Relaxed structures: VPd5

In VPd5, a fraction x of the V atoms was replaced by Ta. Every composition used one cell of 12 atoms with 2 of these sites, and the atoms and the lattice relaxed.

TaVPd10 (C2/m), spin-polarized, relaxed in PBEsol (VASP):
{"group": "C2/m", "cell": {"a": 7.785, "b": 7.809, "c": 6.064, "beta": 108.71}, "sites": [["Pd", "4e", 0.25, 0.25, 0], ["Pd", "4i", 0.1681, 0.5, 0.6806], ["Pd", "4i", 0.1711, 0, 0.6773], ["Pd", "8j", 0.0819, 0.2511, 0.3275], ["Ta", "2a", 0, 0, 0], ["V", "2b", 0, 0.5, 0]]}

TaVPd10 (C2/m), spin-polarized, relaxed in BEEF-vdW (VASP):
{"group": "C2/m", "cell": {"a": 7.984, "b": 7.986, "c": 6.203, "beta": 108.77}, "sites": [["Pd", "4e", 0.25, 0.25, 0], ["Pd", "4i", 0.1693, 0.5, 0.681], ["Pd", "4i", 0.1706, 0, 0.679], ["Pd", "8j", 0.0816, 0.2502, 0.326], ["Ta", "2a", 0, 0, 0], ["V", "2b", 0, 0.5, 0]]}

TaPd5 (P2/m), relaxed in PBEsol (VASP):
{"group": "P2/m", "cell": {"a": 3.921, "b": 3.933, "c": 6.102, "beta": 108.74}, "sites": [["Pd", "1e", 0.5, 0.5, 0], ["Pd", "2m", 0.3399, 0, 0.6795], ["Pd", "2n", 0.1643, 0.5, 0.3288], ["Ta", "1a", 0, 0, 0]]}

TaPd5 (started in P2/m), relaxed in BEEF-vdW (VASP):
{"group": "Cmmm", "cell": {"a": 4.008, "b": 11.814, "c": 4.018}, "sites": [["Pd", "2c", 0, 0.5, 0.5], ["Pd", "4i", 0, 0.341, 0], ["Pd", "4j", 0, 0.1632, 0.5], ["Ta", "2a", 0, 0, 0]]}
